Relaxed point defects in SnCaS2 (R-3m)

Each is one defect in a periodic cell, named by the atoms that it adds and removes. Nearby atoms may have rearranged, and its site needn't be the most stable one. Unless it was free, the lattice is the bulk crystal's, which may come from another functional.

One interstitial H atom (Ca12HS24Sn12, charge +1), loosely relaxed in r2SCAN+rVV10:
49
Lattice="-8.1103 2.3412 -6.7251 -2.0276 -8.1943 -6.7251 -10.1379 1.1706 6.7251" pbc="T T T"
Ca -10.195 -3.52 -10.051
S -10.146 -5.893 -8.477
S -6.092 -5.863 -8.489
S -12.182 -2.365 -8.475
S -8.105 -2.399 -8.478
Sn -16.113 -4.721 -6.8
Sn -8.072 -4.697 -6.813
Sn -12.138 -4.725 -6.718
Sn -4.049 -4.742 -6.718
Sn -10.146 -1.273 -6.654
Sn -6.087 -1.193 -6.697
H -18.92 -3.888 -5.809
S -8.096 -7.084 -4.986
S -4.068 -7.075 -4.987
S -14.204 -3.542 -5.008
S -10.145 -3.514 -4.991
S -6.061 -3.53 -5
S -12.163 -0.02 -4.952
S -8.123 -0.028 -4.992
S -18.178 -3.515 -4.707
Ca -14.209 -5.851 -3.407
Ca -10.126 -5.879 -3.382
Ca -6.078 -5.868 -3.39
Ca -12.172 -2.383 -3.373
Ca -8.088 -2.38 -3.39
Ca -4.055 -2.379 -3.367
Ca -14.203 1.136 -3.359
Ca -10.135 1.139 -3.354
Ca -16.111 -2.304 -3.308
Ca -6.084 1.069 -3.317
S -12.178 -4.742 -1.798
S -8.092 -4.707 -1.778
S -1.956 -1.169 -1.788
S -16.263 2.307 -1.794
S -10.126 -1.276 -1.739
S -14.143 -1.185 -1.728
S -6.077 -1.235 -1.749
S -12.211 2.352 -1.734
Sn -10.097 -3.444 -0.096
Sn -6.072 -3.531 -0.028
Sn -8.099 -0.008 0.03
Sn -12.185 -0.05 0.061
Sn -4.109 -0.013 0.088
S -12.172 -2.36 1.737
S -8.104 -2.374 1.717
S -14.182 1.123 1.744
S -10.122 1.145 1.752
Ca -10.116 -1.242 3.313
Sn -10.306 1.014 6.433

One interstitial H atom (Ca12HS24Sn12, charge -3), loosely relaxed in r2SCAN+rVV10:
49
Lattice="-8.1103 2.3412 -6.7251 -2.0276 -8.1943 -6.7251 -10.1379 1.1706 6.7251" pbc="T T T"
Sn -10.094 -5.864 -13.32
Ca -10.204 -3.594 -10.037
S -8.183 -2.414 -8.574
S -12.204 -2.327 -8.456
S -10.174 -5.905 -8.445
S -6.117 -5.723 -8.405
Sn -16.231 -5.355 -6.826
Sn -8.037 -4.605 -6.79
Sn -10.017 -1.143 -6.796
Sn -12.212 -4.723 -6.564
Sn -4.06 -4.379 -6.53
S -8.069 -7.01 -4.996
S -4.086 -7.027 -4.992
S -10.136 -3.495 -4.972
S -12.105 0.068 -5.021
S -8.123 0.086 -4.958
S -18.375 -3.586 -4.94
S -14.108 -3.56 -4.93
S -6.138 -3.641 -4.893
Ca -16.297 -2.401 -3.503
Ca -14.181 1.201 -3.468
Ca -10.078 -5.792 -3.373
Ca -12.103 -2.301 -3.416
Ca -8.085 -2.321 -3.412
Ca -10.129 1.154 -3.353
Ca -6.1 -5.867 -3.326
Ca -4.06 -2.359 -3.345
Ca -6.111 1.181 -3.248
Ca -14.082 -5.767 -3.148
S -14.244 -1.201 -2.113
S -16.281 2.395 -1.934
S -12.107 2.371 -1.859
S -8.08 -4.604 -1.771
S -10.044 -1.213 -1.801
S -12.031 -4.573 -1.737
S -1.993 -1.251 -1.711
S -6.136 -1.226 -1.708
Sn -15.73 0.111 -0.227
Sn -6.14 -3.598 -0.088
Sn -10.149 -3.522 -0.066
Sn -8.246 -0.029 -0.019
Sn -12.72 0.094 -0.018
Sn -4.062 0.011 0.06
H -14.228 -1.078 0.636
S -8.139 -2.316 1.739
S -10.105 1.267 1.841
S -12.138 -2.501 1.884
S -14.093 1.293 2.303
Ca -10.173 -1.182 3.321

One interstitial H atom (Ca12HS24Sn12, charge -2, atomic moments summing to 0.5 μB), relaxed in r2SCAN+rVV10:
49
Lattice="-8.1103 2.3412 -6.7251 -2.0276 -8.1943 -6.7251 -10.1379 1.1706 6.7251" pbc="T T T"
Ca -10.161 -3.568 -10.051
S -10.195 -5.887 -8.464
S -8.124 -2.388 -8.518
S -12.179 -2.319 -8.492
S -6.101 -5.785 -8.425
Sn -10.034 -1.158 -6.769
Sn -16.2 -4.789 -6.721
Sn -12.187 -4.753 -6.682
Sn -8.06 -4.635 -6.73
Sn -8.097 2.303 -6.644
S -8.088 -7.036 -4.978
S -4.07 -7.038 -4.983
S -18.314 -3.597 -4.974
S -14.192 -3.571 -5.001
S -10.118 -3.51 -4.971
S -12.137 0.038 -5.002
S -8.134 0.046 -4.956
S -6.187 -3.631 -4.915
Ca -16.295 -2.391 -3.47
Ca -10.105 -5.828 -3.365
Ca -4.056 -2.35 -3.427
Ca -12.125 -2.344 -3.438
Ca -8.112 -2.341 -3.371
Ca -14.182 1.182 -3.4
Ca -6.079 -5.879 -3.346
Ca -10.152 1.151 -3.347
Ca -6.129 1.17 -3.267
Ca -14.107 -5.79 -3.219
S -14.242 -1.272 -2.093
S -10.112 -1.219 -1.77
S -6.094 -1.229 -1.753
S -2.019 -1.22 -1.753
S -16.226 2.387 -1.82
S -12.144 2.383 -1.778
S -8.076 -4.704 -1.727
S -12.077 -4.604 -1.742
Sn -6.07 -3.523 -0.072
Sn -15.759 0.053 -0.136
Sn -10.186 -3.464 -0.043
Sn -8.229 -0.028 0.025
Sn -4.049 0.025 0.033
Sn -14.206 -3.263 0.109
Sn -12.685 0.042 0.056
H -14.21 -1.159 0.673
S -8.121 -2.308 1.742
S -10.108 1.226 1.802
S -12.063 -2.469 1.854
S -14.132 1.351 2.098
Ca -10.124 -1.171 3.366

One interstitial H atom (Ca12HS24Sn12, atomic moments summing to 0.6 μB), loosely relaxed in r2SCAN+rVV10:
49
Lattice="-8.1103 2.3412 -6.7251 -2.0276 -8.1943 -6.7251 -10.1379 1.1706 6.7251" pbc="T T T"
Ca -10.123 -3.54 -10.062
S -10.163 -5.902 -8.473
S -12.17 -2.378 -8.488
S -6.043 -5.905 -8.441
S -8.108 -2.34 -8.44
Sn -10.138 -1.172 -6.752
Sn -4.037 -4.771 -6.708
Sn -16.174 -4.697 -6.703
Sn -12.148 -4.715 -6.71
Sn -8.099 -4.708 -6.741
Sn -6.118 -1.163 -6.701
H -19.006 -3.954 -5.975
S -8.101 -7.059 -4.986
S -4.027 -7.052 -4.977
S -14.192 -3.553 -4.977
S -6.127 -3.57 -5.018
S -10.131 -3.531 -4.99
S -8.086 -0.008 -4.979
S -12.164 -0.028 -4.95
S -18.043 -3.44 -4.646
Ca -14.21 -5.907 -3.39
Ca -10.118 -5.875 -3.371
Ca -6.073 -5.892 -3.379
Ca -12.152 -2.383 -3.375
Ca -8.107 -2.365 -3.381
Ca -4.127 -2.421 -3.449
Ca -10.133 1.137 -3.361
Ca -14.193 1.154 -3.365
Ca -6.069 1.139 -3.327
Ca -16.089 -2.297 -3.242
S -2.188 -1.3 -1.926
S -12.185 -4.738 -1.792
S -8.083 -4.701 -1.773
S -6.083 -1.221 -1.761
S -16.256 2.304 -1.783
S -10.133 -1.265 -1.725
S -14.1 -1.158 -1.72
S -12.203 2.336 -1.725
Sn -10.104 -3.508 -0.003
Sn -6.074 -3.537 -0.03
Sn -4.02 -0.055 -0.026
Sn -12.179 -0.044 0.016
Sn -8.098 -0.019 0.031
S -12.158 -2.394 1.719
S -8.113 -2.364 1.747
S -14.208 1.151 1.722
S -10.11 1.151 1.767
Ca -10.163 -1.214 3.338
Sn -10.226 1.091 6.472
